Relaxed structures: amorphous Sb24Ga12Ge11.5Te44.1Se8.4

A learned potential made each cell by melting and quenching, and set its density. DFT then relaxed only the atoms.

A cell of the glass (Ga9Ge9Sb19Se7Te35), relaxed in r2SCAN-D3:
79
Lattice="13.6839 0 0 0 13.6839 0 0 0 13.6839" pbc="T T T"
Ge 5.714 4.205 0.128
Se 2.381 5.642 0.122
Ge 11.137 7.827 0.416
Te 5.707 8.363 0.7
Sb 3.055 11.188 0.756
Se 4.215 2.65 1.208
Te 0.668 9.556 1.16
Se 5.784 12.667 1.38
Te 1.869 13.567 1.504
Ga 6.202 1.377 1.643
Ga 5.95 6.011 1.768
Ge 13.357 12.045 2.04
Sb 8.556 5.539 2.169
Te 12.454 6.118 2.154
Sb 7.89 10.274 2.301
Te 10.178 11.957 2.813
Te 9.448 8.049 3.12
Se 3.799 10.114 3.093
Sb 11.396 3.426 3.183
Te 2.093 5.745 3.384
Sb 0.366 2.55 3.59
Ga 5.025 12.19 3.63
Te 7.434 1.809 3.937
Sb 4.788 4.95 3.88
Te 12.016 0.703 4.543
Ge 11.51 10.202 4.613
Te 5.491 7.504 4.846
Se 6.852 10.979 4.771
Te 0.216 11.661 4.839
Te 3.491 0.131 4.898
Sb 1.91 9.369 4.894
Sb 8.785 12.805 5.349
Se 8.567 5.169 5.54
Te 12.778 7.353 5.707
Ga 5.635 1.334 5.755
Ge 1.121 5.676 5.816
Sb 11.153 4.312 6.013
Te 0.395 3.226 6.385
Sb 8.917 7.704 6.536
Te 10.35 11.029 6.931
Sb 10.289 1.728 6.983
Te 4.761 3.381 7.06
Te 3.563 10.253 7.115
Ga 6.938 4.75 7.439
Sb 6.217 7.34 7.588
Te 6.639 13.278 7.551
Te 2.897 6.387 7.698
Ga 12.412 7.111 8.342
Sb 3.231 12.997 8.454
Ga 2.114 8.759 8.713
Se 13.466 9.209 8.917
Te 8.512 3.362 9.045
Te 9.915 7.202 9.112
Te 0.594 12.443 9.123
Te 12.978 4.718 9.235
Te 11.754 1.498 9.341
Ge 6.974 1.256 9.542
Sb 2.447 2.251 9.54
Ga 1.848 4.848 9.608
Sb 8.874 10.644 10.075
Ge 11.036 12.758 10.212
Te 6.617 8.761 10.439
Sb 4.825 1.835 11.112
Te 4.322 12.616 11.119
Te 8.182 13.238 11.222
Te 5.32 5.047 11.258
Te 3.014 8.861 11.251
Ge 2.884 6.045 11.523
Te 12.712 7.081 11.874
Sb 0.262 9.647 11.894
Sb 1.093 12.902 11.927
Sb 1.638 2.073 12.322
Ge 7.713 8.32 12.741
Te 11.997 12.973 12.675
Te 12.757 2.976 12.94
Te 9.541 10.253 12.893
Te 9.178 6.123 13.095
Te 7.79 2.569 13.591
Ga 13.672 5.313 13.641

A cell of the glass (Ga10Ge9Sb20Se7Te36), relaxed in r2SCAN-D3:
82
Lattice="13.8466 0 0 0 13.8466 0 0 0 13.8466" pbc="T T T"
Ga 3.676 5.288 0.144
Ga 9.482 5.603 0.448
Sb 13.394 13.161 0.679
Se 10.886 1.868 1.364
Ge 8.028 10.638 1.489
Sb 13.441 3.72 1.571
Te 5.873 4.898 1.568
Se 2.226 4.116 1.8
Te 5.642 9.524 1.929
Te 9.35 7.767 1.985
Ga 6.882 0.838 2.112
Ge 9.791 3.887 2.167
Te 11.29 11.208 2.287
Te 4.263 1.07 2.37
Te 1.877 11.434 2.54
Se 13.584 8.218 2.909
Se 7.483 12.572 3.185
Ge 10.409 1.159 3.64
Te 0.221 1.25 3.641
Sb 6.868 7.597 3.584
Se 3.446 7.213 3.733
Ga 11.385 7.439 3.677
Te 8.122 2.566 3.773
Te 11.73 4.759 3.84
Ga 9.825 12.681 3.869
Ga 2.933 4.913 4.047
Sb 13.502 10.657 4.132
Sb 3.836 12.722 4.178
Ga 1.28 7.337 4.73
Te 4.912 3.546 5.132
Ge 12.092 1.992 5.253
Te 0.849 4.921 5.604
Sb 2.163 0.777 5.65
Se 8.57 5.532 5.657
Sb 7.495 9.599 5.683
Te 10.836 8.844 5.797
Te 4.638 9.982 5.988
Te 9.884 12.495 6.519
Te 0.929 9.053 6.632
Sb 6.095 5.721 6.739
Te 5.798 0.015 6.896
Ge 12.07 0.136 6.913
Te 0.562 12.706 6.981
Sb 8.257 1.513 7.199
Ge 9.635 6.953 7.322
Te 11.13 3.56 7.386
Ge 3.274 8.719 7.804
Sb 4.363 2.269 7.907
Te 7.457 8.305 8.202
Te 6.796 3.73 8.683
Te 3.598 6.297 8.866
Sb 13.773 6.354 8.972
Te 0.817 2.311 9.064
Sb 11.567 1.483 9.268
Te 12.722 10.612 9.256
Sb 11.013 5.702 9.536
Te 8.792 0.726 9.803
Te 3.008 10.027 10.032
Sb 9.979 10.427 10.016
Te 4.05 0.054 10.118
Ge 1.45 0.327 10.719
Sb 0.687 4.398 11.009
Sb 13.411 8.417 11.015
Ga 3.937 7.759 11.115
Ga 13.583 12.327 11.113
Sb 5.926 10.908 11.312
Sb 10.549 7.964 11.394
Sb 11.778 3.787 11.742
Te 4.264 3.841 11.867
Te 6.408 8.193 11.882
Te 8.422 4.996 12.061
Te 11.497 13.556 12.29
Ge 10.474 10.955 12.698
Se 8.026 11.553 13.006
Sb 4.361 0.643 13.054
Te 1.333 1.298 13.183
Ga 6.521 3.655 13.221
Te 2.409 7.38 13.179
Te 0.302 10.82 13.179
Te 7.388 1.144 13.395
Te 4.222 11.62 13.404
Te 12.172 5.839 13.729

A cell of the glass (Ga10Ge10Sb20Se7Te37), relaxed in r2SCAN-D3:
84
Lattice="13.9547 0 0 0 13.9547 0 0 0 13.9547" pbc="T T T"
Te 12.113 10.864 0.134
Sb 1.843 12.488 0.197
Te 7.797 9.079 0.464
Te 3.882 9.824 0.597
Ge 7.32 0.575 1.219
Te 11.115 6.848 1.195
Se 5.807 12.662 1.28
Ga 10.339 9.395 1.466
Te 3.93 2.367 1.645
Ga 3.679 13.646 1.767
Te 0.314 8.417 2.139
Ga 5.666 8.489 2.143
Te 9.949 3.194 2.269
Sb 7.667 4.851 2.344
Te 4.323 6.135 2.305
Te 9.189 13.048 2.333
Ga 6.463 2.498 2.491
Sb 0.254 11.555 2.475
Te 0.493 4.36 2.74
Te 13.406 0.46 2.895
Ge 1.791 6.546 3.301
Ga 2.507 3.039 3.756
Te 10.49 10.108 4.012
Sb 2.542 10.504 4.049
Sb 7.128 12.786 4.317
Ge 12.759 8.756 4.428
Te 3.415 13.167 4.455
Ge 1.471 0.983 4.553
Te 6.254 9.127 4.644
Sb 11.31 13.494 4.725
Te 6.638 1.582 4.913
Te 11.812 6.369 5.013
Ge 8.764 7.501 4.987
Te 11.364 2.235 5.509
Sb 4.905 6.447 5.489
Te 7.574 4.966 5.656
Te 1.866 7.021 5.882
Te 3.68 3.591 6.06
Sb 0.704 9.778 6.183
Te 8.847 12.992 6.619
Te 13.136 12.324 6.693
Se 0.927 1.071 6.869
Sb 9.15 1.83 7.128
Sb 0.977 3.713 7.082
Ga 11.181 6.916 7.502
Se 8.887 7.957 7.549
Sb 11.013 10.667 7.654
Te 5.166 13.105 7.65
Sb 5.382 9.831 8.088
Ga 7.458 6.04 8.164
Te 11.402 4.509 8.408
Te 4.935 6.876 8.381
Te 12.624 8.686 8.795
Te 2.695 10.266 8.86
Ge 2.873 13.088 9.095
Te 10.512 0.866 9.509
Te 4.38 3.18 9.579
Sb 1.634 2.582 9.716
Ge 7.962 11.692 9.732
Ge 11.354 12.306 9.718
Sb 6.598 0.047 9.941
Se 7.734 4.732 10.13
Te 1.137 6.641 10.124
Ga 10.086 5.025 10.554
Se 13.562 12.314 10.628
Te 6.397 9.81 10.8
Se 10.28 7.342 11.441
Ge 3.873 10.615 11.6
Te 4.344 13.301 11.563
Sb 12.886 0.7 11.654
Te 9.778 11.419 11.694
Sb 1.205 4.455 11.892
Sb 0.443 8.731 11.899
Te 4.696 6.827 12.1
Sb 4.1 4.086 12.257
Te 11.399 3.631 12.35
Te 8.092 1.068 12.737
Ge 12.512 6.691 12.67
Te 0.954 1.151 13.547
Se 7.574 4.962 13.52
Ga 9.059 6.889 13.515
Sb 10.804 13.43 13.49
Ga 9.305 3.2 13.73
Sb 2.433 7.545 13.651

A cell of the glass (Ga10Ge9Sb20Se7Te36), relaxed in r2SCAN-D3:
82
Lattice="13.8466 0 0 0 13.8466 0 0 0 13.8466" pbc="T T T"
Sb 3.869 10.59 0.066
Ga 7.922 11.146 0.266
Te 10.552 5.096 0.955
Ga 0.138 6.594 0.995
Ga 13.462 13.358 0.963
Te 2.663 7.419 1.113
Sb 6.088 1.143 1.173
Te 8.712 8.701 1.198
Te 13.221 10.704 1.197
Te 0.371 3.974 1.527
Te 8.82 2.027 1.825
Sb 3.291 4.359 1.903
Ge 1.933 10.861 1.896
Te 2.139 13.579 1.887
Te 6.403 12.287 2.146
Sb 9.846 13.275 2.666
Se 12.28 0.444 2.822
Se 12.911 7.37 2.944
Te 6.353 5.655 2.958
Ga 2.276 8.856 3.345
Te 4.5 2.021 3.381
Ge 13.592 5.182 4.001
Te 4.833 9.309 4.096
Sb 7.518 3.634 4.466
Te 11.118 10.78 4.529
Te 2.519 5.682 4.551
Sb 13.738 11.879 4.821
Sb 10.27 4.511 4.868
Ga 6.412 7.31 4.935
Se 8.711 8.038 4.968
Te 0.919 2.144 5.179
Se 3.241 12.519 5.396
Te 1.014 9.304 5.735
Te 10.673 1.876 5.784
Ge 3.073 3.49 5.866
Ge 12.35 8.055 5.955
Ga 3.655 10.327 6.21
Te 7.505 10.887 6.444
Ge 6.423 4.348 6.853
Se 7.051 0.783 7.034
Se 5.475 6.516 6.976
Sb 10.163 11.559 7.093
Sb 0.037 6.022 7.158
Ge 3.434 0.044 7.329
Ga 10.054 5.464 7.322
Te 13.216 12.863 7.437
Ge 1.086 0.989 7.492
Sb 8.898 7.839 7.596
Ga 9.121 1.863 7.86
Sb 4.885 2.378 8.007
Sb 11.327 9.1 8.252
Ge 6.879 12.601 8.331
Te 4.398 9.781 8.597
Te 8.261 4.164 8.781
Te 1.32 7.8 8.913
Te 12.093 4.941 8.99
Te 2.328 3.948 9.261
Sb 4.401 12.446 9.425
Sb 13.844 2.425 9.516
Sb 1.024 11.466 9.776
Te 10.397 0.798 9.864
Te 8.657 12.411 10.322
Te 4.977 6.108 10.567
Te 5.942 1.637 10.696
Te 12.319 11.211 10.939
Sb 2.17 6.202 11.065
Sb 1.702 0.155 11.184
Te 9.11 7.396 11.188
Te 2.229 9.605 11.825
Ge 5.145 3.799 11.898
Te 6.582 10.556 11.887
Te 10.909 3.686 12.475
Te 13.3 0.842 12.628
Ga 13.54 9.681 12.619
Sb 8.696 1.991 12.68
Se 12.836 7.354 12.743
Sb 6.896 7.787 12.845
Te 2.893 3.231 12.985
Sb 3.659 13.451 13.328
Ga 10.409 7.31 13.431
Te 7.033 4.229 13.606
Te 10.088 12.554 13.77

A cell of the glass (Ga10Ge10Sb20Se7Te37), relaxed in r2SCAN-D3:
84
Lattice="13.9547 0 0 0 13.9547 0 0 0 13.9547" pbc="T T T"
Te 13.766 10.309 0.143
Sb 5.342 6.561 0.641
Sb 10.609 12.019 1.01
Sb 4.691 13.219 1.056
Te 1.538 6.562 1.223
Ga 11.467 3.847 1.268
Sb 12.873 7.49 1.253
Se 13.657 2.874 1.42
Te 3.8 10.524 1.529
Se 9.734 2.039 1.604
Ga 7.568 3.188 1.686
Sb 7.804 12.415 1.687
Te 3.895 3.972 1.876
Te 7.86 5.828 1.855
Sb 7.479 9.571 2.176
Te 10.326 9.557 2.445
Te 2.501 0.321 3.156
Te 11.276 5.602 3.156
Sb 5.79 2.319 3.434
Sb 13.445 13.463 3.393
Ge 13.549 2.204 3.69
Te 13.95 9.881 3.685
Ge 2.436 11.202 3.883
Ga 10.144 1.569 3.955
Se 10.828 13.197 3.964
Se 5.163 6.525 4.303
Ge 7.66 12.649 4.41
Se 1.016 6.229 4.614
Se 5.287 12.336 4.613
Sb 1.894 3.114 5.158
Sb 11.672 3.433 5.194
Ge 5.847 4.392 5.161
Te 8.015 1.226 5.425
Ge 3.117 6.967 5.451
Sb 10.787 10.401 5.689
Te 3.438 9.491 5.901
Te 7.916 10.208 5.854
Sb 2.269 0.419 5.993
Ga 13.696 13.327 6.018
Sb 0.452 8.943 6.296
Te 8.122 4.65 6.4
Te 11.443 7.747 6.54
Ga 4.048 3.873 6.709
Sb 5.048 13.948 6.73
Te 11.727 0.795 7.023
Sb 0.417 4.71 7.032
Te 13.925 11.369 7.682
Te 2.892 5.953 7.91
Ge 7.978 11.218 8.437
Sb 7.823 7.609 8.49
Te 10.625 11.225 8.607
Te 3.888 12.217 8.616
Te 4.824 2.484 8.746
Ga 7.111 3.85 8.724
Ga 11.369 8.663 9.028
Te 7.687 13.739 8.995
Te 1.069 2.433 9.114
Te 11.106 4.238 9.07
Ga 12.408 2.003 9.219
Te 6.486 9.68 9.82
Te 6.047 5.998 9.933
Te 13.684 8.947 10.217
Te 8.998 2.989 10.29
Ge 13.758 13.035 10.494
Te 9.818 7.344 10.568
Sb 5.299 13.734 10.563
Te 13.871 5.888 11.113
Te 12.2 0.973 11.662
Te 3.31 8.609 11.697
Te 3.32 4.417 11.754
Ge 12.763 10.99 11.759
Te 2.246 12.729 11.821
Sb 0.65 3.015 11.858
Te 10.191 10.897 12.313
Ga 1.974 6.599 12.643
Ge 11.766 6.669 12.705
Te 6.188 12.136 12.71
Sb 7.411 5.706 12.813
Se 10.859 4.463 13.044
Te 6.748 2.561 13.145
Ga 2.295 10.386 13.264
Te 7.09 8.729 13.409
Ge 4.138 2.717 13.579
Sb 2.305 0.679 13.913

A cell of the glass (Ga9Ge9Sb19Se7Te35), relaxed in r2SCAN-D3:
79
Lattice="13.6839 0 0 0 13.6839 0 0 0 13.6839" pbc="T T T"
Te 7.546 6.753 0.053
Ge 11.805 0.383 0.361
Te 9.547 3.214 0.406
Se 4.088 9.14 0.395
Sb 1.877 7.754 0.924
Sb 2.302 13.089 1.01
Se 11.888 6.715 1.209
Sb 6.91 4.228 1.278
Sb 9.372 0.598 1.545
Sb 0.264 3.541 1.53
Ga 5.754 7.795 1.663
Sb 2.877 2.221 1.787
Te 10.34 10.239 1.751
Te 6.065 0.957 2.303
Te 4.155 5.782 2.349
Te 13.406 13.415 2.378
Ge 9.751 7.608 2.613
Ge 6.774 11.963 2.801
Ga 12.393 11.015 3.167
Te 0.766 9.371 3.436
Ga 12.869 7.197 3.459
Se 6.884 8.815 3.512
Te 4.185 11.666 3.562
Te 8.269 4.621 3.703
Te 0.483 4.951 3.992
Te 2.619 1.82 4.574
Ge 4.769 9.306 4.581
Sb 3.074 6.999 4.665
Ge 5.222 1.515 4.825
Se 11.323 1.497 4.78
Te 10.879 7.549 5.045
Ga 6.612 3.549 5.392
Te 8.054 13.169 5.362
Te 11.629 11.279 5.739
Sb 10.827 3.684 6.048
Sb 0.693 12.172 6.124
Te 4.593 5.064 6.256
Ge 10.506 0.015 6.546
Sb 8.036 10.686 6.664
Se 5.39 10.122 6.836
Te 1.4 9.605 6.959
Te 4.447 0.128 7.103
Te 0.426 6.098 7.295
Te 8.331 2.994 7.43
Te 8.267 7.355 7.535
Ge 4.779 3.148 8.178
Sb 5.512 7.618 8.301
Te 12.217 3.294 8.478
Te 11.813 6.895 8.623
Te 0.367 13.011 8.76
Te 2.209 2.881 8.933
Ga 8.228 5.267 9.01
Sb 11.651 9.675 9.164
Te 8.222 11.971 9.203
Ga 5.787 12.936 9.199
Ga 1.431 5.35 9.616
Sb 0.795 10.282 9.722
Sb 11.268 1.199 10.125
Te 5.817 5.02 10.076
Te 2.698 7.564 10.057
Te 4.256 10.988 10.397
Sb 6.375 9.09 10.648
Se 9.719 5.142 10.879
Te 5.56 0.985 11.301
Ga 3.066 1.977 11.279
Sb 8.986 2.709 11.294
Te 13.306 5.332 11.505
Te 10.262 8.809 11.477
Te 1.356 0.065 12.021
Sb 4.769 7.095 12.015
Sb 12.977 2.165 12.321
Te 11.299 12.087 12.369
Sb 8.676 13.142 12.592
Se 3.42 3.839 12.721
Ge 4.678 12.415 12.734
Te 0.495 9.804 13.141
Ge 1.465 5.19 13.39
Ga 11.807 8.825 13.633
Te 6.938 11.165 13.577
